Relaxed point defects in TiV3O6 (R3)

Each is one defect in a periodic cell, named by the atoms that it adds and removes. Nearby atoms may have rearranged, and its site needn't be the most stable one. Unless it was free, the lattice is the bulk crystal's, which may come from another functional.

One O vacancy (O71Ti12V36), relaxed in r2SCAN:
119
Lattice="5.0719 -2.8693 -9.372 7.4976 -7.1361 4.6154 12.4728 -24.3255 4.5554" pbc="T T T"
O 5.828 -4.359 -8.182
Ti 7.594 -7.162 -7.291
O 11.786 -14.408 -5.946
O 11.599 -11.468 -5.946
O 9.28 -10.105 -5.929
O 9.094 -7.169 -5.935
O 6.787 -5.805 -5.91
V 12.568 -12.878 -4.93
V 10.047 -8.573 -4.91
V 15.05 -20.007 -4.621
V 12.548 -15.719 -4.602
V 10.036 -11.429 -4.585
V 7.543 -7.123 -4.556
O 18.459 -25.802 -3.607
O 15.764 -24.381 -3.63
O 15.956 -21.484 -3.622
O 13.273 -20.085 -3.612
O 15.873 -18.505 -3.597
O 13.456 -17.186 -3.597
O 10.767 -15.792 -3.587
O 13.372 -14.223 -3.579
O 10.957 -12.895 -3.574
O 8.262 -11.507 -3.562
O 10.828 -9.903 -3.558
O 8.44 -8.593 -3.551
O 5.766 -7.208 -3.544
O 3.286 -2.92 -3.533
Ti 17.503 -27.23 -2.739
Ti 15.047 -22.894 -2.69
Ti 12.558 -18.606 -2.66
Ti 10.049 -14.313 -2.64
Ti 7.55 -10.021 -2.617
Ti 5.063 -5.714 -2.607
V 17.549 -21.448 -2.282
V 15.045 -17.149 -2.264
V 20.008 -25.789 -2.244
V 12.552 -12.879 -2.242
V 10.039 -8.557 -2.211
O 21.77 -28.484 -1.341
O 16.752 -25.854 -1.325
O 19.275 -24.206 -1.304
O 16.559 -22.91 -1.337
O 14.245 -21.55 -1.306
O 16.769 -19.903 -1.292
O 14.067 -18.617 -1.31
O 11.749 -17.257 -1.282
O 14.272 -15.601 -1.269
O 11.559 -14.327 -1.283
O 9.25 -12.965 -1.257
O 11.796 -11.305 -1.269
O 9.065 -10.031 -1.267
O 6.564 -5.736 -1.251
O 6.747 -8.673 -1.236
O 4.254 -4.377 -1.222
V 20.02 -28.579 -0.356
V 17.529 -24.31 -0.311
V 15.026 -20.026 -0.282
V 12.528 -15.732 -0.261
V 10.045 -11.433 -0.244
V 7.524 -7.144 -0.217
V 17.583 -27.135 -0.027
V 15.01 -22.867 0.041
V 12.513 -18.574 0.064
V 10.004 -14.285 0.091
V 7.514 -9.988 0.109
V 5.012 -5.695 0.126
O 20.827 -29.941 1.014
O 18.428 -28.623 0.993
O 18.345 -25.648 1.035
O 15.921 -24.344 1.037
O 13.235 -22.951 1.061
O 15.834 -21.367 1.07
O 13.418 -20.05 1.071
O 10.735 -18.657 1.079
O 13.335 -17.071 1.092
O 10.915 -15.755 1.093
O 8.217 -14.391 1.12
O 10.84 -12.782 1.108
O 8.425 -11.471 1.103
O 5.734 -10.071 1.124
O 8.337 -8.486 1.135
O 5.916 -7.169 1.133
O 3.231 -5.778 1.139
Ti 15.035 -25.774 1.971
Ti 12.524 -21.469 2.01
Ti 10.02 -17.178 2.025
Ti 7.53 -12.892 2.035
Ti 5.018 -8.588 2.065
V 20.012 -28.591 2.343
V 17.511 -24.301 2.377
V 15.01 -20.015 2.408
V 12.51 -15.715 2.426
V 10.018 -11.426 2.438
V 7.511 -7.134 2.472
O 21.736 -31.342 3.328
O 19.241 -27.049 3.348
O 16.539 -25.771 3.329
O 14.218 -24.416 3.362
O 16.733 -22.761 3.38
O 14.034 -21.487 3.365
O 11.719 -20.125 3.391
O 14.238 -18.467 3.397
O 11.53 -17.185 3.377
O 9.195 -15.833 3.419
O 11.737 -14.169 3.414
O 9.03 -12.892 3.393
O 9.239 -9.885 3.433
V 17.503 -27.178 4.357
V 14.99 -22.9 4.401
V 12.496 -18.594 4.404
V 9.992 -14.299 4.418
V 14.987 -25.73 4.702
V 12.482 -21.448 4.742
O 18.308 -28.52 5.712
O 15.895 -27.207 5.703
O 15.791 -24.235 5.756
O 13.304 -19.937 5.76
V 17.482 -27.165 7.045
O 19.207 -29.917 8.026
